Relaxed crystal structures

Sr2BiF2 (I4/mmm), relaxed in r2SCAN+rVV10:
{"group": "I4/mmm", "cell": {"a": 4.045, "c": 14.302}, "sites": [["Sr", "4e", 0, 0, 0.348], ["Bi", "2a", 0, 0, 0], ["F", "4d", 0, 0.5, 0.25]]}

Sr4Bi3Te (Im-3m), relaxed in r2SCAN+rVV10:
{"group": "Im-3m", "cell": {"a": 8.191}, "sites": [["Sr", "8c", 0.25, 0.25, 0.25], ["Bi", "6b", 0, 0.5, 0.5], ["Te", "2a", 0, 0, 0]]}

Sr4Bi3I (Im-3m), relaxed in r2SCAN+rVV10:
{"group": "Im-3m", "cell": {"a": 8.243}, "sites": [["Sr", "8c", 0.25, 0.25, 0.25], ["Bi", "6b", 0, 0.5, 0.5], ["I", "2a", 0, 0, 0]]}

Ba7Bi8O24 (R32), relaxed in r2SCAN+rVV10:
{"group": "R32", "cell": {"a": 12.193, "c": 14.862}, "sites": [["Ba", "3b", 0, 0, 0.5], ["Ba", "9d", 0.5038, 0, 0], ["Ba", "9e", 0.5006, 0, 0.5], ["Bi", "6c", 0, 0, 0.2476], ["Bi", "18f", 0.6693, 0.8339, 0.0827], ["O", "18f", 0.8238, 0.892, 0.1753], ["O", "9d", 0.7515, 0, 0], ["O", "9d", 0.2758, 0, 0], ["O", "18f", 0.1662, 0.099, 0.3344], ["O", "9e", 0.2301, 0, 0.5], ["O", "9e", 0.7333, 0, 0.5]]}

Ba6SrBi3F8 (P4/mmm), relaxed in r2SCAN+rVV10:
{"group": "P4/mmm", "cell": {"a": 4.229, "c": 25.755}, "sites": [["Sr", "1a", 0, 0, 0], ["F", "4i", 0, 0.5, 0.0541], ["Ba", "2h", 0.5, 0.5, 0.1144], ["Bi", "2g", 0, 0, 0.2028], ["Ba", "2h", 0.5, 0.5, 0.2913], ["F", "4i", 0, 0.5, 0.3514], ["Ba", "2g", 0, 0, 0.4115], ["Bi", "1d", 0.5, 0.5, 0.5]]}

Ba6SrBi3F8 (P4/mmm), relaxed in PBEsol:
{"group": "P4/mmm", "cell": {"a": 4.202, "c": 25.681}, "sites": [["Sr", "1a", 0, 0, 0], ["F", "4i", 0, 0.5, 0.0545], ["Ba", "2h", 0.5, 0.5, 0.1146], ["Bi", "2g", 0, 0, 0.2031], ["Ba", "2h", 0.5, 0.5, 0.2916], ["F", "4i", 0, 0.5, 0.3515], ["Ba", "2g", 0, 0, 0.4114], ["Bi", "1d", 0.5, 0.5, 0.5]]}

Ba6SrBi3F8 (Pbam), relaxed in r2SCAN+rVV10:
{"group": "Pbam", "cell": {"a": 11.897, "b": 6.019, "c": 25.839}, "sites": [["Sr", "4g", 0.1243, 0.7608, 0], ["F", "4e", 0, 0, 0.0552], ["F", "4f", 0, 0.5, 0.053], ["F", "8i", 0.249, 0.0164, 0.0538], ["Ba", "8i", 0.1266, 0.2666, 0.114], ["Bi", "8i", 0.1132, 0.8043, 0.2024], ["Ba", "8i", 0.1261, 0.2595, 0.2915], ["F", "4e", 0, 0, 0.351], ["F", "4f", 0, 0.5, 0.3516], ["F", "8i", 0.2476, 0.003, 0.3514], ["Ba", "8i", 0.1255, 0.7455, 0.4113], ["Bi", "4h", 0.1174, 0.2092, 0.5]]}

Ba6SrBi3F8 (P4mm), relaxed in r2SCAN+rVV10:
{"group": "P4mm", "cell": {"a": 4.243, "c": 25.689}, "sites": [["Ba", "1a", 0, 0, 0], ["F", "2c", 0.5, 0, 0.0611], ["Sr", "1b", 0.5, 0.5, 0.1133], ["Bi", "1a", 0, 0, 0.1957], ["Ba", "1b", 0.5, 0.5, 0.2848], ["F", "2c", 0.5, 0, 0.345], ["Ba", "1a", 0, 0, 0.4048], ["Bi", "1b", 0.5, 0.5, 0.4934], ["Ba", "1a", 0, 0, 0.5816], ["F", "2c", 0.5, 0, 0.6418], ["Ba", "1b", 0.5, 0.5, 0.7015], ["Bi", "1a", 0, 0, 0.7901], ["Ba", "1b", 0.5, 0.5, 0.8783], ["F", "2c", 0.5, 0, 0.939]]}
